Relaxed structures: I-42m Cu2ZnGeSe4(001) on F-43m ZnSe(100)

1 cell of Cu2ZnGeSe4(001) on 2 of ZnSe(100), with [100] along [001]; the film is strained by +1.5% and +1.5% in the plane and −1.9% along its normal. The learned potential PET-MAD placed the film on the substrate, for up to three pairs of terminations. DFT then relaxed up to 6 Å on each side of the interface, with the rest of the substrate held and the rest of the film rigid, and the same atoms of each slab alone.

The interface (8 Cu, 4 Ge, 30 Se and 18 Zn atoms), relaxed in r2SCAN+rVV10:
60
Lattice="3.9914 3.9914 0 -3.9914 3.9914 0 0 0 53.76" pbc="T T F"
Zn 1.99 2.002 7.25
Se -0.246 1.996 7.373
Se 0.238 5.988 7.369
Zn -0.005 3.993 8.836
Zn 3.988 3.991 8.836
Se -2 4.002 10.265
Se 1.991 3.98 10.264
Zn -1.996 1.996 11.676
Zn 1.996 1.996 11.676
Se 0 1.996 13.088
Se 0 5.987 13.088
Zn 0 0 14.499
Zn 0 3.991 14.499
Se -1.996 3.991 15.91
Se 1.996 3.991 15.91
Zn -1.996 1.996 17.321
Zn 1.996 1.996 17.321
Se 0 1.996 18.732
Se 0 5.987 18.732
Zn -3.986 3.991 20.14
Zn 0.005 3.991 20.141
Se -1.991 3.981 21.548
Se 2.002 4.001 21.548
Zn -1.987 5.987 22.933
Zn -1.987 1.995 22.977
Se 0.031 1.949 24.368
Se -0.013 6.031 24.368
Zn 0.011 3.99 25.599
Cu -3.98 3.99 25.724
Se -2.012 3.969 27.096
Se 2.035 4.011 27.095
Ge -1.985 1.994 28.494
Zn -1.984 5.985 28.528
Se -0.039 1.987 29.929
Se 0.061 5.992 29.93
Cu -3.98 3.99 31.244
Cu 0.013 3.989 31.231
Se 2.006 3.948 32.549
Se -1.983 4.031 32.547
Zn -1.988 1.994 33.97
Ge -1.987 5.985 33.968
Se 0.051 1.992 35.387
Se -0.034 5.986 35.388
Cu -3.979 3.988 36.7
Cu 0.01 3.988 36.7
Se -1.985 3.948 38.013
Se 2.009 4.031 38.011
Ge -1.987 1.993 39.432
Zn -1.988 5.986 39.434
Se -0.034 1.995 40.852
Se 0.051 5.983 40.851
Cu -3.981 3.988 42.165
Cu 0.012 3.988 42.165
Se -1.974 4.025 43.472
Se 1.998 3.951 43.476
Ge -1.989 5.982 44.894
Zn -1.988 1.994 44.957
Se 0.091 1.773 46.349
Se -0.076 6.203 46.347
Cu 0.005 3.988 46.509

The strained slab of I-42m Cu2ZnGeSe4(001) alone (8 Cu, 4 Ge, 16 Se and 4 Zn atoms), relaxed in r2SCAN+rVV10:
32
Lattice="3.9914 3.9914 0 -3.9914 3.9914 0 0 0 33.6" pbc="T T F"
Cu -3.981 3.983 6.971
Se -1.764 3.903 7.146
Se 1.785 4.064 7.146
Ge -1.985 1.988 8.61
Zn -1.984 5.979 8.553
Se -0.026 1.977 10.031
Se 0.048 5.994 10.032
Cu -3.98 3.986 11.349
Cu 0.013 3.985 11.328
Se 2.007 3.944 12.653
Se -1.982 4.028 12.651
Zn -1.988 1.991 14.074
Ge -1.986 5.982 14.071
Se 0.052 1.989 15.491
Se -0.033 5.983 15.492
Cu -3.978 3.985 16.804
Cu 0.011 3.985 16.804
Se -1.984 3.944 18.117
Se 2.01 4.028 18.115
Ge -1.986 1.99 19.536
Zn -1.988 5.982 19.538
Se -0.033 1.992 20.956
Se 0.052 5.98 20.955
Cu -3.98 3.985 22.269
Cu 0.013 3.985 22.269
Se 1.999 3.948 23.58
Se -1.973 4.021 23.576
Ge -1.988 5.979 24.998
Zn -1.987 1.991 25.061
Se 0.092 1.77 26.453
Se -0.075 6.2 26.451
Cu 0.006 3.985 26.613

The interface (8 Cu, 4 Ge, 30 Se and 18 Zn atoms), relaxed in r2SCAN+rVV10:
60
Lattice="3.9914 3.9914 0 -3.9914 3.9914 0 0 0 56" pbc="T T F"
Se -0.01 1.993 6.963
Zn -0.003 0.492 8.689
Zn 0 3.499 8.686
Se -1.997 3.993 10.007
Se 1.991 3.994 10.009
Zn -1.974 5.989 11.436
Zn 1.976 5.99 11.438
Se 0 1.996 12.843
Se 0 5.987 12.843
Zn 0 0 14.254
Zn 0 3.991 14.254
Se -1.996 3.991 15.665
Se 1.996 3.991 15.665
Zn -1.996 1.996 17.077
Zn 1.996 1.996 17.077
Se 0 1.996 18.488
Se 0 5.987 18.488
Zn 0 0 19.899
Zn 0 3.991 19.899
Se -1.996 3.999 21.324
Se 1.996 3.982 21.302
Zn 2 2.022 22.735
Zn 1.993 5.965 22.701
Se -0.015 1.953 24.145
Se 0.015 5.944 24.154
Zn -3.521 3.923 25.471
Zn -0.471 3.912 25.477
Se -1.998 4.296 27.166
Cu -2.147 2.599 28.891
Se -0.018 2.151 29.589
Se -0.335 6.299 29.587
Ge -0.199 0.236 31.028
Zn -0.193 4.231 30.973
Se -2.229 4.215 32.441
Se 1.834 4.237 32.436
Cu 1.806 2.229 33.731
Cu -2.186 2.229 33.752
Se -0.189 2.272 35.053
Se -0.192 6.18 35.056
Zn -0.195 0.235 36.476
Ge -0.194 4.226 36.474
Se -2.147 4.225 37.894
Se 1.759 4.228 37.895
Cu -2.186 2.23 39.207
Cu 1.804 2.229 39.207
Se -0.192 2.189 40.52
Se -0.19 6.264 40.518
Ge -0.194 0.235 41.938
Zn -0.195 4.227 41.94
Se -2.232 4.228 43.359
Se 1.844 4.225 43.358
Cu -2.188 2.229 44.671
Cu 1.805 2.23 44.671
Se -0.181 2.266 45.979
Se -0.2 6.184 45.982
Ge -0.196 4.223 47.401
Zn -0.195 0.236 47.463
Se -2.108 4.006 48.855
Se 1.717 4.444 48.853
Cu 1.799 2.229 49.015
